Relaxed crystal structures

Pd3Au (Pm-3m), relaxed in r2SCAN+rVV10:
{"group": "Pm-3m", "cell": {"a": 3.944}, "sites": [["Au", "1a", 0, 0, 0], ["Pd", "3c", 0, 0.5, 0.5]]}

La2Au (Pnma), relaxed in r2SCAN+rVV10:
{"group": "Pnma", "cell": {"a": 7.38, "b": 5.138, "c": 9.467}, "sites": [["La", "4c", -0.0007, 0.25, 0.6749], ["La", "4c", 0.1536, 0.25, 0.0915], ["Au", "4c", 0.2417, 0.25, 0.4088]]}

Pt3Au (Pm-3m), relaxed in r2SCAN+rVV10:
{"group": "Pm-3m", "cell": {"a": 3.965}, "sites": [["Au", "1a", 0, 0, 0], ["Pt", "3c", 0, 0.5, 0.5]]}

TlAuTe (P63/mmc), relaxed in r2SCAN+rVV10:
{"group": "P6_3/mmc", "cell": {"a": 4.687, "c": 9.205}, "sites": [["Tl", "2a", 0, 0, 0], ["Au", "2c", "1/3", "2/3", 0.25], ["Te", "2d", "1/3", "2/3", 0.75]]}

PdAu (I41/amd), relaxed in r2SCAN+rVV10:
{"group": "I4_1/amd", "origin": 1, "cell": {"a": 3.985, "c": 8.023}, "sites": [["Au", "4a", 0, 0, 0], ["Pd", "4b", 0, 0, 0.5]]}

Pd3Au2 (C2/m), relaxed in r2SCAN+rVV10:
{"group": "C2/m", "cell": {"a": 8.886, "b": 3.974, "c": 6.275, "beta": 134.94}, "sites": [["Pd", "2a", 0, 0, 0], ["Pd", "4i", 0.6016, 0, 0.4006], ["Au", "4i", 0.2011, 0, 0.7987]]}

LaPd5Au2 (P4/mmm), relaxed in r2SCAN+rVV10:
{"group": "P4/mmm", "cell": {"a": 4.166, "c": 7.894}, "sites": [["La", "1a", 0, 0, 0], ["Pd", "1c", 0.5, 0.5, 0], ["Pd", "4i", 0, 0.5, 0.2609], ["Au", "1b", 0, 0, 0.5], ["Au", "1d", 0.5, 0.5, 0.5]]}

La2Pd7Au3 (R3m), no spin, relaxed in r2SCAN+rVV10:
{"group": "R3m", "cell": {"a": 5.367, "c": 26.363}, "sites": [["La", "3a", 0, 0, 0.9375], ["La", "3a", 0, 0, 0.4367], ["Au", "3a", 0, 0, 0.0617], ["Au", "3a", 0, 0, 0.5602], ["Au", "3a", 0, 0, 0.2496], ["Pd", "3a", 0, 0, 0.7494], ["Pd", "9b", 0.501, 0.499, 0.0006], ["Pd", "9b", 0.5004, 0.4996, 0.499]]}

Ac2Pd7Au3 (R3m), no spin, relaxed in r2SCAN+rVV10:
{"group": "R3m", "cell": {"a": 5.439, "c": 26.669}, "sites": [["Ac", "3a", 0, 0, 0.9375], ["Ac", "3a", 0, 0, 0.4367], ["Au", "3a", 0, 0, 0.0618], ["Au", "3a", 0, 0, 0.5601], ["Au", "3a", 0, 0, 0.2494], ["Pd", "3a", 0, 0, 0.7492], ["Pd", "9b", 0.5012, 0.4988, 0.0005], ["Pd", "9b", 0.5006, 0.4994, 0.4991]]}

AcPd3Au2 (P6/mmm), no spin, relaxed in r2SCAN+rVV10:
{"group": "P6/mmm", "cell": {"a": 5.561, "c": 4.427}, "sites": [["Ac", "1a", 0, 0, 0], ["Au", "2c", "1/3", "2/3", 0], ["Pd", "3g", 0.5, 0, 0.5]]}

La2Pd7Au3 (R3m), relaxed in r2SCAN+rVV10:
{"group": "R3m", "cell": {"a": 5.367, "c": 26.362}, "sites": [["La", "3a", 0, 0, 0.9375], ["La", "3a", 0, 0, 0.4367], ["Au", "3a", 0, 0, 0.0617], ["Au", "3a", 0, 0, 0.5602], ["Au", "3a", 0, 0, 0.2496], ["Pd", "3a", 0, 0, 0.7494], ["Pd", "9b", 0.501, 0.499, 0.0007], ["Pd", "9b", 0.5004, 0.4996, 0.499]]}
